Relaxed structures: P63/mmc Be(0001) on Pnma TiSi(001)

27 cells of Be(0001) on 5 of TiSi(001), with [8-1-70] along [120]; the film is strained by +1.1% and −2.5% in the plane and +0.1% along its normal. The learned potential PET-MAD placed the film on the substrate, for up to three pairs of terminations. DFT then relaxed up to 6 Å on each side of the interface, with the rest of the substrate held and the rest of the film rigid, and the same atoms of each slab alone.

The interface (Be162Si50Ti50), relaxed in r2SCAN+rVV10:
262
Lattice="-7.2539 6.4998 0 -10.8808 -6.4998 0 0 0 35.84" pbc="T T F"
Si -15.416 0.216 7.001
Si -11.789 0.216 7.001
Si -8.162 0.216 7.001
Si -4.535 0.216 7.001
Si -0.908 0.216 7.001
Ti -9.977 -4.592 7.099
Ti -13.604 1.908 7.099
Ti -9.977 1.908 7.099
Ti -6.35 1.908 7.099
Ti -2.723 1.908 7.099
Si -11.79 -2.946 7.925
Si -8.163 -2.946 7.925
Si -11.79 3.554 7.925
Si -8.163 3.554 7.925
Si -4.536 3.554 7.925
Ti -13.603 -1.117 8.16
Ti -9.976 -1.117 8.16
Ti -6.349 -1.117 8.16
Ti -2.722 -1.117 8.16
Ti -6.349 5.382 8.16
Ti -11.789 -5.337 9.448
Ti -15.416 1.163 9.448
Ti -11.789 1.163 9.448
Ti -8.162 1.163 9.448
Ti -4.535 1.163 9.448
Si -13.602 -3.519 9.483
Si -9.975 -3.519 9.483
Si -6.348 -3.519 9.483
Si -9.975 2.981 9.483
Si -6.348 2.981 9.483
Ti -15.415 -2.097 10.608
Ti -11.788 -2.097 10.608
Ti -8.161 -2.097 10.608
Ti -4.534 -2.097 10.608
Si -17.229 -0.286 10.559
Si -13.602 -0.286 10.559
Si -9.975 -0.286 10.559
Si -6.348 -0.286 10.559
Si -2.721 -0.286 10.559
Ti -8.161 4.403 10.608
Ti -9.974 -4.393 11.896
Ti -13.601 2.107 11.896
Ti -9.974 2.107 11.896
Ti -6.347 2.107 11.896
Ti -2.72 2.107 11.896
Si -15.415 0.286 11.979
Si -11.787 0.286 11.979
Si -8.161 0.286 11.979
Si -4.534 0.286 11.979
Si -0.907 0.286 11.979
Si -11.787 -2.964 13.028
Si -8.161 -2.964 13.028
Si -11.787 3.536 13.028
Si -8.161 3.536 13.028
Si -4.534 3.536 13.028
Ti -13.595 -1.154 13.106
Ti -9.966 -1.159 13.099
Ti -6.349 -1.161 13.089
Ti -2.727 -1.136 13.116
Ti -6.348 5.362 13.114
Ti -11.804 -5.323 14.345
Ti -15.371 1.103 14.399
Ti -11.773 1.116 14.395
Ti -8.179 1.153 14.375
Ti -4.567 1.183 14.352
Si -9.937 -3.564 14.473
Si -6.325 -3.57 14.505
Si -13.608 -3.52 14.495
Si -9.981 2.966 14.507
Si -6.38 2.987 14.496
Si -13.539 -0.351 15.54
Si -9.948 -0.3 15.501
Si -17.263 -0.217 15.517
Si -6.349 -0.237 15.454
Si -2.761 -0.166 15.512
Ti -15.453 -2.092 15.566
Ti -11.727 -2.149 15.598
Ti -8.107 -2.104 15.598
Ti -4.543 -2.057 15.569
Ti -8.208 4.48 15.576
Ti -9.713 -4.454 16.857
Ti -9.936 2.076 16.944
Ti -6.477 2.178 16.939
Ti -2.958 2.235 16.938
Si -15.325 0.13 17.031
Si -8.128 0.264 16.983
Si -4.62 0.41 16.981
Si -1.014 0.611 16.98
Ti -13.521 1.952 16.964
Si -11.697 0.195 17.068
Ti -6.245 -1.255 17.846
Si -11.737 3.441 17.942
Si -11.615 -3.344 17.951
Si -7.962 -3.046 18.002
Ti -13.363 -1.488 17.968
Ti -9.857 -1.321 17.96
Ti -2.817 -1.054 17.965
Si -8.264 3.675 17.995
Si -4.818 3.769 18.031
Ti -6.623 5.629 17.987
Be -15.753 1.134 19.251
Be -7.568 0.313 19.581
Be -10.041 3.319 19.65
Be -10.659 -4.708 19.7
Be -6.67 -3.855 19.715
Be -3.568 1.061 19.724
Be -11.828 1.881 19.687
Be -12.781 -3.889 19.822
Be -15.332 -1.036 19.817
Be -11.493 -0.316 19.759
Be -13.591 0.426 19.75
Be -1.456 0.352 19.755
Be -9.72 1.033 19.756
Be -5.746 1.844 19.75
Be -9.041 -3.172 19.917
Be -7.904 2.452 19.856
Be -3.891 3.295 19.942
Be -6.221 3.988 19.871
Be -8.296 4.779 19.933
Be -11.098 -2.398 19.962
Be -4.916 -2.348 19.969
Be -7.182 -1.745 20.006
Be -5.341 -0.288 19.976
Be -13.18 -1.662 20.229
Be -9.357 -1.03 20.183
Be -3.126 -1 20.22
Be -17.417 -0.312 20.178
Be -9.377 -4.475 21.62
Be -12.348 0.63 21.631
Be -8.447 1.286 21.612
Be -14.484 1.352 21.607
Be -4.51 2.038 21.644
Be -10.561 2.083 21.62
Be -11.487 -3.7 21.697
Be -7.632 -2.994 21.705
Be -6.293 0.626 21.708
Be -2.349 1.321 21.665
Be -12.729 2.809 21.65
Be -6.653 2.784 21.659
Be -8.824 3.508 21.682
Be -4.909 4.248 21.718
Be -11.088 -5.869 21.764
Be -13.624 -2.978 21.776
Be -9.774 -2.274 21.818
Be -11.891 -1.512 21.816
Be -5.865 -1.523 21.78
Be -14.094 -0.786 21.82
Be -8.024 -0.841 21.788
Be -1.902 -0.812 21.832
Be -16.196 -0.108 21.812
Be -10.204 -0.071 21.795
Be -4.112 -0.099 21.792
Be -10.945 4.237 21.78
Be -7.051 4.944 21.806
Be -10.613 -4.656 23.509
Be -12.773 -3.94 23.515
Be -6.723 -3.94 23.489
Be -8.883 -3.215 23.534
Be -4.987 -2.489 23.533
Be -11.445 -0.312 23.54
Be -5.392 -0.327 23.549
Be -13.582 0.409 23.532
Be -7.545 0.391 23.502
Be -1.484 0.396 23.539
Be -15.723 1.121 23.486
Be -9.687 1.126 23.519
Be -3.628 1.121 23.511
Be -11.831 1.845 23.472
Be -5.786 1.833 23.496
Be -7.934 2.548 23.493
Be -10.082 3.274 23.503
Be -4.04 3.28 23.524
Be -6.191 3.991 23.53
Be -11.038 -2.493 23.552
Be -13.19 -1.764 23.577
Be -7.14 -1.782 23.55
Be -15.337 -1.06 23.555
Be -3.234 -1.053 23.573
Be -9.299 -1.047 23.573
Be -17.482 -0.338 23.581
Be -8.339 4.711 23.556
Be -11.102 -5.874 25.333
Be -9.356 -4.43 25.333
Be -11.505 -3.708 25.333
Be -13.655 -2.985 25.333
Be -7.61 -2.985 25.333
Be -9.759 -2.263 25.333
Be -11.908 -1.541 25.333
Be -5.863 -1.541 25.333
Be -14.057 -0.819 25.333
Be -8.013 -0.819 25.333
Be -1.968 -0.819 25.333
Be -16.207 -0.096 25.333
Be -10.162 -0.096 25.333
Be -4.117 -0.096 25.333
Be -12.311 0.626 25.333
Be -6.266 0.626 25.333
Be -14.46 1.348 25.333
Be -8.416 1.348 25.333
Be -2.371 1.348 25.333
Be -10.565 2.07 25.333
Be -4.52 2.07 25.333
Be -12.714 2.792 25.333
Be -6.669 2.792 25.333
Be -8.819 3.515 25.333
Be -10.968 4.237 25.333
Be -4.923 4.237 25.333
Be -7.072 4.959 25.333
Be -10.625 -4.663 27.119
Be -12.775 -3.941 27.119
Be -6.73 -3.941 27.119
Be -8.879 -3.219 27.119
Be -11.028 -2.497 27.119
Be -4.984 -2.497 27.119
Be -13.178 -1.774 27.119
Be -7.133 -1.774 27.119
Be -15.327 -1.052 27.119
Be -9.282 -1.052 27.119
Be -3.237 -1.052 27.119
Be -17.476 -0.33 27.119
Be -11.431 -0.33 27.119
Be -5.386 -0.33 27.119
Be -13.581 0.392 27.119
Be -7.536 0.392 27.119
Be -1.491 0.392 27.119
Be -15.73 1.115 27.119
Be -9.685 1.115 27.119
Be -3.64 1.115 27.119
Be -11.834 1.837 27.119
Be -5.79 1.837 27.119
Be -7.939 2.559 27.119
Be -10.088 3.281 27.119
Be -4.043 3.281 27.119
Be -6.192 4.003 27.119
Be -8.342 4.726 27.119
Be -11.099 -5.872 28.953
Be -9.352 -4.427 28.953
Be -11.502 -3.705 28.953
Be -13.651 -2.983 28.953
Be -7.606 -2.983 28.953
Be -9.756 -2.261 28.953
Be -11.905 -1.539 28.953
Be -5.86 -1.539 28.953
Be -14.054 -0.816 28.953
Be -8.009 -0.816 28.953
Be -1.964 -0.816 28.953
Be -16.203 -0.094 28.953
Be -10.159 -0.094 28.953
Be -4.114 -0.094 28.953
Be -12.308 0.628 28.953
Be -6.263 0.628 28.953
Be -14.457 1.35 28.953
Be -8.412 1.35 28.953
Be -2.367 1.35 28.953
Be -10.562 2.072 28.953
Be -4.517 2.072 28.953
Be -12.711 2.795 28.953
Be -6.666 2.795 28.953
Be -8.815 3.517 28.953
Be -10.964 4.239 28.953
Be -4.92 4.239 28.953
Be -7.069 4.961 28.953

The strained slab of P63/mmc Be(0001) alone (Be162), relaxed in r2SCAN+rVV10:
162
Lattice="-7.2539 6.4998 0 -10.8808 -6.4998 0 0 0 22.4" pbc="T T F"
Be -10.617 -4.67 6.665
Be -12.767 -3.948 6.665
Be -6.722 -3.948 6.665
Be -8.871 -3.225 6.665
Be -11.02 -2.503 6.665
Be -4.975 -2.503 6.665
Be -13.17 -1.781 6.665
Be -7.125 -1.781 6.665
Be -15.319 -1.059 6.665
Be -9.274 -1.059 6.665
Be -3.229 -1.059 6.665
Be -17.468 -0.337 6.665
Be -11.423 -0.337 6.665
Be -5.378 -0.337 6.665
Be -13.573 0.386 6.665
Be -7.528 0.386 6.665
Be -1.483 0.386 6.665
Be -15.722 1.108 6.665
Be -9.677 1.108 6.665
Be -3.632 1.108 6.665
Be -11.826 1.83 6.665
Be -5.781 1.83 6.665
Be -7.931 2.552 6.665
Be -10.08 3.274 6.665
Be -4.035 3.274 6.665
Be -6.184 3.996 6.665
Be -8.334 4.719 6.665
Be -11.097 -5.882 8.496
Be -9.35 -4.437 8.496
Be -11.499 -3.715 8.496
Be -13.649 -2.993 8.496
Be -7.604 -2.993 8.496
Be -9.753 -2.271 8.496
Be -11.902 -1.548 8.496
Be -5.858 -1.548 8.496
Be -14.052 -0.826 8.496
Be -8.007 -0.826 8.496
Be -1.962 -0.826 8.496
Be -16.201 -0.104 8.496
Be -10.156 -0.104 8.496
Be -4.111 -0.104 8.496
Be -12.306 0.618 8.496
Be -6.261 0.618 8.496
Be -14.455 1.34 8.496
Be -8.41 1.341 8.496
Be -2.365 1.341 8.496
Be -10.559 2.063 8.496
Be -4.514 2.063 8.496
Be -12.709 2.785 8.496
Be -6.663 2.785 8.496
Be -8.813 3.507 8.496
Be -10.962 4.229 8.496
Be -4.917 4.229 8.496
Be -7.067 4.951 8.496
Be -10.617 -4.673 10.289
Be -12.766 -3.951 10.289
Be -6.721 -3.951 10.289
Be -8.87 -3.229 10.289
Be -11.02 -2.506 10.289
Be -4.975 -2.506 10.289
Be -13.169 -1.784 10.289
Be -7.124 -1.784 10.289
Be -15.318 -1.062 10.289
Be -9.273 -1.062 10.289
Be -3.228 -1.062 10.289
Be -17.468 -0.34 10.289
Be -11.423 -0.34 10.289
Be -5.378 -0.34 10.289
Be -13.572 0.382 10.289
Be -7.527 0.382 10.289
Be -1.482 0.382 10.289
Be -15.721 1.105 10.289
Be -9.676 1.105 10.289
Be -3.631 1.105 10.289
Be -11.826 1.827 10.289
Be -5.781 1.827 10.289
Be -7.93 2.549 10.289
Be -10.079 3.271 10.289
Be -4.034 3.271 10.289
Be -6.184 3.993 10.289
Be -8.333 4.716 10.289
Be -11.095 -5.884 12.087
Be -9.349 -4.439 12.087
Be -11.498 -3.717 12.087
Be -13.647 -2.995 12.087
Be -7.602 -2.995 12.087
Be -9.752 -2.273 12.087
Be -11.901 -1.55 12.087
Be -5.856 -1.55 12.087
Be -14.05 -0.828 12.087
Be -8.005 -0.828 12.087
Be -1.96 -0.828 12.087
Be -16.2 -0.106 12.087
Be -10.155 -0.106 12.087
Be -4.11 -0.106 12.087
Be -12.304 0.616 12.087
Be -6.259 0.616 12.087
Be -14.453 1.338 12.087
Be -8.408 1.338 12.087
Be -2.364 1.338 12.087
Be -10.558 2.061 12.087
Be -4.513 2.061 12.087
Be -12.707 2.783 12.087
Be -6.662 2.783 12.087
Be -8.811 3.505 12.087
Be -10.961 4.227 12.087
Be -4.916 4.227 12.087
Be -7.065 4.949 12.087
Be -10.618 -4.673 13.872
Be -12.768 -3.951 13.872
Be -6.723 -3.951 13.872
Be -8.872 -3.228 13.872
Be -11.021 -2.506 13.872
Be -4.976 -2.506 13.872
Be -13.17 -1.784 13.872
Be -7.126 -1.784 13.872
Be -15.32 -1.062 13.872
Be -9.275 -1.062 13.872
Be -3.23 -1.062 13.872
Be -17.469 -0.339 13.872
Be -11.424 -0.339 13.872
Be -5.379 -0.339 13.872
Be -13.574 0.383 13.872
Be -7.529 0.383 13.872
Be -1.484 0.383 13.872
Be -15.723 1.105 13.872
Be -9.678 1.105 13.872
Be -3.633 1.105 13.872
Be -11.827 1.827 13.872
Be -5.782 1.827 13.872
Be -7.932 2.549 13.872
Be -10.081 3.272 13.872
Be -4.036 3.272 13.872
Be -6.185 3.994 13.872
Be -8.335 4.716 13.872
Be -11.092 -5.881 15.706
Be -9.345 -4.437 15.706
Be -11.495 -3.715 15.706
Be -13.644 -2.993 15.706
Be -7.599 -2.993 15.706
Be -9.748 -2.27 15.706
Be -11.898 -1.548 15.706
Be -5.853 -1.548 15.706
Be -14.047 -0.826 15.706
Be -8.002 -0.826 15.706
Be -1.957 -0.826 15.706
Be -16.196 -0.104 15.706
Be -10.151 -0.104 15.706
Be -4.106 -0.104 15.706
Be -12.301 0.618 15.706
Be -6.256 0.618 15.706
Be -14.45 1.341 15.706
Be -8.405 1.341 15.706
Be -2.36 1.341 15.706
Be -10.554 2.063 15.706
Be -4.509 2.063 15.706
Be -12.704 2.785 15.706
Be -6.659 2.785 15.706
Be -8.808 3.507 15.706
Be -10.957 4.229 15.706
Be -4.912 4.229 15.706
Be -7.062 4.952 15.706
